Relaxed structures from a DFT study of GaMe3 adsorbed on bare AlN(10-10)

They can include metastable forms and reference structures, such as a clean host or a free molecule. Learned potentials proposed many of the starting structures, and made any amorphous part.

A slab (Al48C3GaH9N48), relaxed in r2SCAN+rVV10 with the first 48 atoms held:
109
Lattice="10.556 0 0 -4.6852 8.7729 0 0 0 30" pbc="T T F"
N 8.3 0.931 5.001
N 0.482 2.393 5
N 3.22 3.856 5
N 5.958 5.318 5
N -1.861 6.78 5
N 0.877 8.242 5
Al 1.306 0.851 5.201
Al 4.044 2.313 5.201
Al 6.782 3.775 5.202
Al -1.037 5.237 5.201
Al 1.701 6.699 5.201
Al 4.439 8.161 5.201
Al 6.656 0.716 5.763
N 3.024 0.928 5.84
Al -1.162 2.178 5.763
N 5.762 2.39 5.841
Al 1.576 3.64 5.763
N -2.057 3.853 5.841
Al 4.313 5.102 5.763
N 0.681 5.315 5.84
Al -3.505 6.564 5.763
N 3.419 6.777 5.84
Al -0.767 8.026 5.763
N -4.399 8.239 5.84
N 6.92 0.221 7.64
N -0.898 1.683 7.64
N 1.84 3.146 7.64
N 4.577 4.608 7.64
N -3.241 6.07 7.64
N -0.503 7.532 7.64
Al -0.009 0.019 7.68
Al 2.728 1.482 7.68
Al 5.466 2.944 7.681
Al -2.352 4.406 7.681
Al 0.386 5.868 7.68
Al 3.123 7.33 7.68
Al 5.277 0.003 8.512
N 1.644 0.218 8.535
Al 8.015 1.465 8.512
N 4.381 1.681 8.535
Al 0.197 2.927 8.512
N 7.119 3.143 8.536
Al 2.934 4.389 8.512
N -0.699 4.605 8.535
Al 5.673 5.851 8.512
N 2.038 6.067 8.535
Al -2.146 7.314 8.512
N 4.777 7.529 8.535
Al 1.366 0.742 10.347
N 8.293 0.948 10.314
Al 4.11 2.193 10.345
N 0.462 2.414 10.332
Al 6.842 3.662 10.335
N 3.21 3.869 10.32
Al -0.972 5.115 10.344
N 5.947 5.338 10.322
Al 1.759 6.589 10.344
N -1.869 6.794 10.325
Al 4.499 8.049 10.344
N 0.87 8.269 10.325
Al 6.66 0.751 11.2
N 3.013 0.954 11.219
Al 9.361 2.189 11.212
N 5.762 2.419 11.218
Al 1.556 3.673 11.18
N 8.477 3.867 11.217
Al 4.287 5.14 11.167
N 0.668 5.338 11.217
Al -3.526 6.607 11.171
N 3.402 6.802 11.21
Al -0.782 8.062 11.176
N -4.412 8.268 11.217
N 6.936 0.228 13.007
N 9.637 1.669 13.037
Al 5.474 2.896 13.05
N 1.86 3.125 13.025
Al -2.306 4.372 13.042
N 4.593 4.576 12.998
N 7.327 6.034 13.019
N -0.494 7.505 13.016
Al -0.003 0.008 13.095
Al 2.752 1.448 13.098
Al 0.406 5.834 13.093
Al 3.127 7.32 13.082
Al 5.233 0.109 13.645
Al 0.133 3.029 13.649
Al 5.59 5.983 13.616
Al -2.213 7.433 13.649
Al 2.879 4.515 13.664
N -0.689 4.58 13.849
N 4.78 7.516 13.831
N 1.651 0.203 13.856
N 4.407 1.656 13.854
N 7.126 3.152 13.905
N 2.05 6.057 13.853
Al 8.003 1.451 13.989
Ga 6.949 3.585 15.76
C 8.036 0.973 15.927
H 4.405 3.23 15.863
H 3.314 8.653 15.985
H 4.786 4.965 16.111
C 5.091 3.933 16.343
H 8.944 1.274 16.459
H -1.16 3.902 16.504
H 7.193 1.312 16.558
C -2.138 4.158 16.904
H -2.177 5.246 17.012
H 5.006 3.839 17.427
H 8.293 3.726 17.899

A slab (Al48C3GaH9N48), relaxed in r2SCAN+rVV10 with the first 48 atoms held:
109
Lattice="10.556 0 0 -4.6852 8.7729 0 0 0 30" pbc="T T F"
N 8.3 0.931 5.001
N 0.482 2.393 5
N 3.22 3.856 5
N 5.958 5.318 5
N -1.861 6.78 5
N 0.877 8.242 5
Al 1.306 0.851 5.201
Al 4.044 2.313 5.201
Al 6.782 3.775 5.202
Al -1.037 5.237 5.201
Al 1.701 6.699 5.201
Al 4.439 8.161 5.201
Al 6.656 0.716 5.763
N 3.024 0.928 5.84
Al -1.162 2.178 5.763
N 5.762 2.39 5.841
Al 1.576 3.64 5.763
N -2.057 3.853 5.841
Al 4.313 5.102 5.763
N 0.681 5.315 5.84
Al -3.505 6.564 5.763
N 3.419 6.777 5.84
Al -0.767 8.026 5.763
N -4.399 8.239 5.84
N 6.92 0.221 7.64
N -0.898 1.683 7.64
N 1.84 3.146 7.64
N 4.577 4.608 7.64
N -3.241 6.07 7.64
N -0.503 7.532 7.64
Al -0.009 0.019 7.68
Al 2.728 1.482 7.68
Al 5.466 2.944 7.681
Al -2.352 4.406 7.681
Al 0.386 5.868 7.68
Al 3.123 7.33 7.68
Al 5.277 0.003 8.512
N 1.644 0.218 8.535
Al 8.015 1.465 8.512
N 4.381 1.681 8.535
Al 0.197 2.927 8.512
N 7.119 3.143 8.536
Al 2.934 4.389 8.512
N -0.699 4.605 8.535
Al 5.673 5.851 8.512
N 2.038 6.067 8.535
Al -2.146 7.314 8.512
N 4.777 7.529 8.535
Al 1.363 0.739 10.337
N 8.298 0.96 10.334
Al 4.102 2.211 10.332
N 0.486 2.421 10.333
N 3.205 3.876 10.315
Al -0.975 5.112 10.349
N 5.94 5.329 10.317
Al 1.763 6.58 10.344
N -1.873 6.794 10.322
Al 4.498 8.049 10.342
N 0.872 8.261 10.319
Al 6.84 3.655 10.352
Al 6.643 0.745 11.175
N 3.026 0.949 11.2
Al -1.159 2.221 11.203
N 5.734 2.398 11.238
Al 1.569 3.693 11.22
N 8.481 3.869 11.224
Al 4.277 5.138 11.184
N 0.663 5.346 11.213
Al 7.025 6.59 11.168
N 3.401 6.813 11.211
Al -0.778 8.048 11.164
N -4.412 8.263 11.207
N 6.913 0.217 13.028
Al 2.694 1.449 13.005
N 1.884 3.151 13.035
N 4.589 4.591 12.976
N 7.323 6.024 13.004
N -0.48 7.516 13.007
N -0.861 1.676 13.05
Al 5.483 2.946 13.078
Al -2.323 4.357 13.103
Al 0.425 5.817 13.09
Al 3.125 7.286 13.086
Al 5.872 8.751 13.077
Al 5.601 5.963 13.633
Al -2.198 7.39 13.623
Al 5.21 0.104 13.669
Al 7.968 1.583 13.662
N 1.673 0.161 13.794
Al 0.188 3.042 13.785
N 4.778 7.511 13.846
N 4.327 1.675 13.942
N 7.116 3.113 13.875
Al 2.942 4.498 13.881
N -0.686 4.589 13.862
N 2.045 6.056 13.855
H 1.029 1.624 15.289
H 3.678 5.416 15.613
Ga 3.522 2.281 15.707
H 1.148 3.404 15.834
H 5.062 4.333 15.841
C 1.502 2.367 15.949
C 3.966 4.378 15.853
H 3.648 4.324 16.901
H 5.677 1.728 16.95
H 1.205 2.08 16.963
H 4.552 0.365 17.06
C 4.629 1.456 17.102
H 4.341 1.762 18.109

A slab (Al48C3GaH9N48), relaxed in r2SCAN+rVV10 with the first 48 atoms held:
109
Lattice="10.556 0 0 -4.6852 8.7729 0 0 0 30" pbc="T T F"
N 8.3 0.931 5.001
N 0.482 2.393 5
N 3.22 3.856 5
N 5.958 5.318 5
N -1.861 6.78 5
N 0.877 8.242 5
Al 1.306 0.851 5.201
Al 4.044 2.313 5.201
Al 6.782 3.775 5.202
Al -1.037 5.237 5.201
Al 1.701 6.699 5.201
Al 4.439 8.161 5.201
Al 6.656 0.716 5.763
N 3.024 0.928 5.84
Al -1.162 2.178 5.763
N 5.762 2.39 5.841
Al 1.576 3.64 5.763
N -2.057 3.853 5.841
Al 4.313 5.102 5.763
N 0.681 5.315 5.84
Al -3.505 6.564 5.763
N 3.419 6.777 5.84
Al -0.767 8.026 5.763
N -4.399 8.239 5.84
N 6.92 0.221 7.64
N -0.898 1.683 7.64
N 1.84 3.146 7.64
N 4.577 4.608 7.64
N -3.241 6.07 7.64
N -0.503 7.532 7.64
Al -0.009 0.019 7.68
Al 2.728 1.482 7.68
Al 5.466 2.944 7.681
Al -2.352 4.406 7.681
Al 0.386 5.868 7.68
Al 3.123 7.33 7.68
Al 5.277 0.003 8.512
N 1.644 0.218 8.535
Al 8.015 1.465 8.512
N 4.381 1.681 8.535
Al 0.197 2.927 8.512
N 7.119 3.143 8.536
Al 2.934 4.389 8.512
N -0.699 4.605 8.535
Al 5.673 5.851 8.512
N 2.038 6.067 8.535
Al -2.146 7.314 8.512
N 4.777 7.529 8.535
Al 1.354 0.729 10.315
N 8.28 0.949 10.33
Al 4.118 2.206 10.315
N 0.467 2.411 10.322
N 3.214 3.878 10.321
Al -0.991 5.125 10.345
N 5.955 5.344 10.333
Al 1.768 6.598 10.345
N -1.871 6.799 10.318
N 0.868 8.261 10.316
Al 6.831 3.653 10.365
Al 4.511 8.051 10.361
N 3.024 0.93 11.12
Al 1.54 3.708 11.139
Al 6.617 0.732 11.213
Al 9.364 2.208 11.18
N 8.475 3.871 11.229
Al 4.305 5.141 11.182
N 0.659 5.355 11.199
Al -3.497 6.604 11.217
N 3.418 6.805 11.226
Al -0.764 8.023 11.222
N 5.716 2.405 11.263
N -4.388 8.282 11.258
Al 2.745 1.458 12.835
N 6.909 0.22 13.02
N -0.876 1.652 13.031
N 1.856 3.122 12.964
N 4.591 4.566 13.037
N -3.23 6.08 13.034
N -0.506 7.54 13.023
Al 5.455 2.877 13.145
Al 8.193 4.386 13.109
Al 0.379 5.878 13.079
Al 3.145 7.331 13.103
Al -4.644 8.766 13.132
Al 0.128 3.067 13.603
Al 2.855 4.529 13.606
Al 7.947 1.572 13.667
Al 5.619 5.966 13.67
N -0.692 4.592 13.824
N 2.044 6.059 13.819
N 1.754 0.298 13.909
N 4.252 1.612 13.936
N 7.107 3.113 13.882
N 4.806 7.522 13.878
Al -2.124 7.305 13.973
Al 0.607 8.738 13.988
Ga 2.924 1.062 15.287
C -2.052 6.928 15.922
C 0.97 8.38 15.908
H -1.555 5.965 16.067
H 0.882 7.319 16.146
H 2.022 8.643 16.092
H -3.087 6.839 16.282
H -1.56 7.613 16.622
H 5.092 0.163 16.667
H 2.008 2.634 17.02
C 2.564 1.694 17.075
H 1.96 0.963 17.611
H 3.494 1.871 17.611

A slab (Al48C3GaH9N48), relaxed in r2SCAN+rVV10 with the first 48 atoms held:
109
Lattice="10.556 0 0 -4.6852 8.7729 0 0 0 30" pbc="T T F"
N 8.3 0.931 5.001
N 0.482 2.393 5
N 3.22 3.856 5
N 5.958 5.318 5
N -1.861 6.78 5
N 0.877 8.242 5
Al 1.306 0.851 5.201
Al 4.044 2.313 5.201
Al 6.782 3.775 5.202
Al -1.037 5.237 5.201
Al 1.701 6.699 5.201
Al 4.439 8.161 5.201
Al 6.656 0.716 5.763
N 3.024 0.928 5.84
Al -1.162 2.178 5.763
N 5.762 2.39 5.841
Al 1.576 3.64 5.763
N -2.057 3.853 5.841
Al 4.313 5.102 5.763
N 0.681 5.315 5.84
Al -3.505 6.564 5.763
N 3.419 6.777 5.84
Al -0.767 8.026 5.763
N -4.399 8.239 5.84
N 6.92 0.221 7.64
N -0.898 1.683 7.64
N 1.84 3.146 7.64
N 4.577 4.608 7.64
N -3.241 6.07 7.64
N -0.503 7.532 7.64
Al -0.009 0.019 7.68
Al 2.728 1.482 7.68
Al 5.466 2.944 7.681
Al -2.352 4.406 7.681
Al 0.386 5.868 7.68
Al 3.123 7.33 7.68
Al 5.277 0.003 8.512
N 1.644 0.218 8.535
Al 8.015 1.465 8.512
N 4.381 1.681 8.535
Al 0.197 2.927 8.512
N 7.119 3.143 8.536
Al 2.934 4.389 8.512
N -0.699 4.605 8.535
Al 5.673 5.851 8.512
N 2.038 6.067 8.535
Al -2.146 7.314 8.512
N 4.777 7.529 8.535
Al 1.37 0.729 10.345
N 8.286 0.947 10.32
Al 4.108 2.195 10.342
N 0.473 2.411 10.32
Al 6.843 3.666 10.346
N 3.217 3.879 10.321
Al -0.98 5.132 10.336
N 5.963 5.347 10.335
Al 1.756 6.584 10.347
N -1.872 6.798 10.319
Al 4.501 8.039 10.344
N 0.855 8.254 10.324
Al 6.628 0.745 11.169
N 3.011 0.959 11.205
Al 9.375 2.206 11.162
N 5.751 2.417 11.212
Al 1.566 3.67 11.164
N -2.056 3.881 11.224
Al 4.306 5.141 11.178
N 0.656 5.325 11.23
Al -3.501 6.615 11.223
N 3.401 6.796 11.215
Al -0.807 8.056 11.205
N 6.139 8.263 11.208
N 6.925 0.187 13.005
N 9.664 1.662 12.997
N 1.858 3.137 13.001
N 4.601 4.591 13.023
N -0.508 7.504 13.012
Al 2.741 1.431 13.077
Al 5.48 2.905 13.089
Al 8.178 4.379 13.058
Al 0.41 5.869 13.067
N -3.2 6.07 13.062
Al 3.141 7.294 13.089
Al -4.659 8.75 13.079
Al 5.202 0.108 13.639
Al 7.949 1.563 13.631
Al 0.169 2.983 13.639
Al 2.883 4.509 13.652
Al 5.628 5.981 13.664
N 1.637 0.229 13.833
N 4.387 1.659 13.848
N 7.137 3.107 13.831
N 4.782 7.518 13.849
N -0.697 4.563 13.926
N 2.041 6.045 13.856
Al -2.164 7.422 13.968
Ga -1.035 4.982 15.826
H -1.377 8.325 15.873
C -1.68 7.267 15.96
H 6.961 4.692 16.137
H 1.406 5.545 16.434
H -2.628 7.282 16.504
H 1.109 3.816 16.616
C 7.856 4.403 16.688
H -0.927 6.913 16.679
H 7.82 3.317 16.792
C 0.68 4.813 16.788
H 7.82 4.849 17.684
H 0.553 4.915 17.867

The free adsorbate (C3GaH9), relaxed in r2SCAN+rVV10:
13
C3GaH9
Ga -0.001 -0.001 -0.002
C 1.832 -0.69 0.084
H 1.957 -1.536 -0.595
H 2.036 -1.066 1.09
H 2.584 0.063 -0.155
C -0.315 1.916 -0.271
H 0.168 2.252 -1.191
H -1.372 2.174 -0.32
H 0.14 2.486 0.544
C -1.519 -1.226 0.185
H -2.078 -1.262 -0.755
H -1.22 -2.243 0.44
H -2.214 -0.865 0.945
